Relaxed surfaces of GeTi2O6 (P-31m)

Miller indices refer to the conventional cell with roughly a = 4.9 Å, c = 4.2 Å. A slab's termination, or an adsorbate's site, needn't be the most stable one. Unless it was free, the lattice is the bulk crystal's, which may come from another functional.

A (10-10) slab (6 Ge, 36 O and 12 Ti atoms), relaxed in r2SCAN+rVV10+U with the first 24 atoms held:
54
Lattice="6.4585 0 0 0.9634 6.3862 0 0 0 27.4191" pbc="T T F"
O 5.125 0.251 11.59
Ge 1.855 1.597 11.59
O 5.044 2.942 11.59
O 2.378 3.444 11.59
Ge 5.566 4.79 11.59
O 2.296 6.135 11.59
O 3.154 1.315 12.976
Ti 5.085 1.597 13.003
O 0.557 1.878 12.976
O 6.865 4.508 12.976
Ti 2.337 4.79 13.003
O 4.268 5.071 12.976
Ti 3.229 0 14.416
O 5.16 0.281 14.443
O 5.009 2.912 14.443
Ti 0.482 3.193 14.416
O 2.413 3.474 14.443
O 2.262 6.105 14.443
Ge 0 0 15.829
O 3.189 1.345 15.829
O 0.522 1.848 15.829
Ge 3.711 3.193 15.829
O 6.899 4.538 15.829
O 4.233 5.041 15.829
O 0.464 1.494 6.782
O 6.96 4.891 6.782
Ge 0 -0.001 7.543
Ti 0.483 3.192 7.667
O 5.018 0.354 8.559
O 5.436 2.982 8.611
O 1.987 3.404 8.612
O 2.403 6.032 8.559
Ti 3.229 0 9.072
Ti 5.339 1.818 10.103
Ti 2.083 4.568 10.104
O 3.187 1.375 10.176
O 4.236 5.011 10.176
O 0.619 1.763 10.259
O 6.803 4.623 10.259
O 5.127 0.222 17.243
O 5.042 2.971 17.243
O 2.474 3.36 17.16
O 2.2 6.22 17.16
Ti 0.736 3.415 17.315
Ti 3.938 6.165 17.316
Ti 5.085 1.597 18.347
O 0.832 4.579 18.808
O 3.841 5.001 18.808
O 3.295 1.242 18.86
O 0.415 1.951 18.86
Ti 2.336 4.79 19.752
Ge 1.855 1.597 19.877
O 1.391 0.103 20.637
O 2.317 3.092 20.637

A (3-1-21) slab (7 Ge, 42 O and 14 Ti atoms), relaxed in r2SCAN+rVV10+U with the first 25 atoms held:
63
Lattice="6.4585 0 0 -2.8188 9.0388 0 0 0 25.9843" pbc="T T F"
O 3.555 4.541 11.146
Ti -1.445 7.797 11.245
O 2.797 2.029 11.381
Ge 0.892 2.241 11.494
O 5.445 2.454 11.607
Ti 0.41 5.724 11.744
O 1.869 8.981 11.843
O 0.808 0.42 12.097
O 3.724 6.883 12.389
O -0.156 7.361 12.643
Ti 4.121 1.579 12.743
O -0.914 4.849 12.879
Ge 3.64 5.061 12.992
O 1.734 5.274 13.105
Ti 3.158 8.544 13.242
O 0.977 2.762 13.341
O 3.555 3.24 13.595
O 2.832 0.664 13.887
O 5.411 1.142 14.141
Ti 0.41 4.399 14.24
O 1.834 7.669 14.377
Ge -0.071 7.881 14.49
O -1.976 8.094 14.603
Ti 2.266 2.326 14.74
O 3.724 5.582 14.839
O 0.496 0.856 7.356
O -1.015 7.251 7.79
O 0.651 5.283 8.217
Ti -0.395 1.961 8.503
O 3.616 5.621 8.452
Ti -1.476 8.758 8.55
Ge -1.064 5.597 8.649
O 5.309 3.637 8.854
O 2.648 3.264 9.002
O 4.648 0.972 9.194
Ti 2.107 5.013 9.29
O 0.789 1.621 9.761
O 3.661 8.15 9.768
O -0.14 8.614 9.989
Ge 1.753 8.443 10.149
Ti 3.935 3.051 10.231
O -0.959 6.132 10.405
O 1.633 6.663 10.433
O 0.918 4.102 10.879
O -0.097 6.021 15.105
O -0.812 3.46 15.552
O 1.78 3.991 15.579
Ge 5.527 1.679 15.836
Ti 3.345 7.072 15.754
O 0.961 1.509 15.995
O 3.618 1.973 16.216
O 0.032 8.502 16.223
Ti -1.286 5.11 16.694
O 5.45 0.113 16.791
O -1.827 6.858 16.983
O 1.97 6.485 17.131
Ge 1.885 4.525 17.335
Ti 2.297 1.365 17.435
O 3.663 4.502 17.532
Ti 1.216 8.162 17.481
O 0.169 4.84 17.767
O 1.836 2.872 18.194
O 3.144 0.228 18.628

A (21-30) slab (7 Ge, 42 O and 14 Ti atoms), relaxed in r2SCAN+rVV10+U with the first 26 atoms held:
63
Lattice="4.2125 0 0 0 12.9525 0 0 0 26.4714" pbc="T T F"
O 3.152 0.623 11.109
Ge 0 9.252 11.079
O 1.06 2.136 11.633
Ti 2.106 6.476 11.613
O 3.152 10.765 11.603
Ti 2.106 3.701 12.147
O 3.152 8.041 12.127
O 1.06 12.365 12.157
Ge 0 0.925 12.681
O 3.152 5.248 12.712
O 1.06 9.554 12.651
O 3.152 2.438 13.206
O 1.06 6.762 13.236
Ti 2.106 11.102 13.216
Ti 2.106 8.327 13.75
O 3.152 12.667 13.73
O 1.06 4.038 13.76
O 1.06 1.228 14.254
Ge 0 5.551 14.284
O 3.152 9.874 14.314
Ti 2.106 2.776 14.818
O 3.152 7.064 14.808
O 1.06 11.387 14.838
O 3.152 4.341 15.332
Ti 2.106 0 15.352
O 1.06 8.664 15.362
O 0.898 11.599 7.407
O 1.461 8.607 7.656
O 3.174 1.283 8.197
Ge 4.179 12.792 8.285
O 0.84 5.876 8.469
Ti 1.862 10.195 8.451
O 0.977 3.232 8.931
Ti 1.901 7.333 8.904
O 3.06 11.618 8.999
O 3.138 8.937 9.479
O 1.079 0.365 9.566
Ti 2.105 2.034 9.628
Ge 0.113 4.703 9.637
O 3.051 6.096 9.957
O 1.003 10.45 10.032
O 3.12 3.484 10.437
O 1.028 7.72 10.519
Ti 2.182 12.135 10.646
O 1.02 4.96 11.165
O 3.232 1.529 15.792
Ge 0.036 10.148 15.837
O 1.013 5.805 15.893
O 1.192 3.018 16.495
Ti 1.974 7.271 16.511
O 3.181 11.774 16.46
O 3.179 9.031 16.889
O 1.221 0.451 17.033
Ti 2.438 4.494 17.05
Ge 4.19 1.842 17.295
O 0.989 10.621 17.384
O 2.952 6.092 17.577
O 3.44 3.316 18.009
O 1.214 7.939 18.141
Ti 2.443 12.292 18.106
Ti 2.076 9.486 18.262
O 3.498 0.724 18.557
O 2.67 10.952 19.299

A (11-20) slab (5 Ge, 30 O and 10 Ti atoms), relaxed in r2SCAN+rVV10+U with the first 15 atoms held:
45
Lattice="4.2125 0 0 0 8.4794 0 0 0 26.1842" pbc="T T F"
O 3.152 1.387 11.445
O 3.152 7.093 11.445
O 3.152 4.24 11.491
O 1.06 0 12.246
O 1.06 2.853 12.291
O 1.06 5.626 12.291
Ti 2.106 1.413 13.092
Ge 0 4.24 13.092
Ti 2.106 7.066 13.092
O 3.152 0 13.939
O 3.152 2.853 13.893
O 3.152 5.626 13.893
O 1.06 1.387 14.739
O 1.06 4.24 14.693
O 1.06 7.093 14.739
O 1.513 0 7.141
O 0.859 2.861 7.463
O 0.859 5.618 7.463
Ti 1.89 1.488 8.143
Ti 1.89 6.992 8.143
Ge 0.121 4.24 8.395
O 3.171 0 8.999
O 3.063 2.9 8.96
O 3.063 5.58 8.96
O 1.043 1.395 9.808
O 1.043 7.085 9.808
O 1.025 4.24 9.95
Ge 4.146 0 10.568
Ti 2.155 2.812 10.657
Ti 2.155 5.667 10.657
Ti 2.058 2.812 15.527
Ti 2.058 5.667 15.527
Ge 0.067 0 15.616
O 3.187 4.24 16.235
O 3.17 1.395 16.377
O 3.17 7.085 16.377
O 1.041 0 17.185
O 1.15 2.9 17.224
O 1.15 5.58 17.224
Ge 4.091 4.24 17.789
Ti 2.323 1.488 18.041
Ti 2.323 6.992 18.041
O 3.354 2.861 18.721
O 3.354 5.618 18.721
O 2.7 0 19.043

A (20-21) slab (6 Ge, 36 O and 12 Ti atoms), relaxed in r2SCAN+rVV10+U with the first 21 atoms held:
54
Lattice="4.8956 0 0 2.4478 9.4316 0 0 0 26.7165" pbc="T T F"
Ti 4.896 4.374 11.298
O 4.095 7.849 11.435
Ge 2.448 1.857 11.614
O 3.248 5.296 11.792
Ti 2.448 8.772 11.929
O 4.049 2.804 12.09
O 3.248 0.287 12.376
O 6.543 7.19 12.745
O 5.742 4.673 13.031
Ti 4.896 8.137 13.192
O 1.647 2.181 13.329
Ge 2.448 5.62 13.507
O 3.248 9.059 13.686
Ti 4.896 3.103 13.823
O 4.049 6.567 13.984
O 3.248 4.05 14.27
O 4.095 1.521 14.639
O 5.742 8.436 14.924
Ti 2.448 2.468 15.085
O 1.647 5.943 15.223
Ge 2.448 9.383 15.401
O 3.73 2.807 7.299
O 4.093 0.089 7.708
Ti 2.862 1.363 8.143
O 1.476 4.554 8.171
Ge 5.067 3.417 8.255
O 1.032 1.862 8.427
O 4.282 8.829 8.809
Ti 0.209 0.199 9.201
O 3.5 6.434 9.181
O 4.076 3.943 9.629
Ti 2.459 5.089 9.743
O 3.415 1.447 9.83
Ge 4.857 7.453 9.877
O 6.54 8.316 10.178
O 5.742 5.923 10.401
O 1.642 3.375 10.786
O 0.915 0.814 11.059
O 5.707 3.45 15.523
O 1.561 0.979 15.933
Ti 4.808 7.044 15.864
O 3.222 7.908 16.231
O 4.028 5.387 16.734
O 3.28 2.904 16.858
Ti 2.221 6.028 16.94
O 4.008 0.372 17.105
Ge 4.897 3.789 17.093
O 5.826 7.256 17.351
Ti 2.356 1.312 17.776
O 1.355 4.703 17.833
O 0.701 2.318 18.113
O 3.939 9.346 18.638
Ti 4.79 0.738 18.69
O 3.323 1.528 19.36
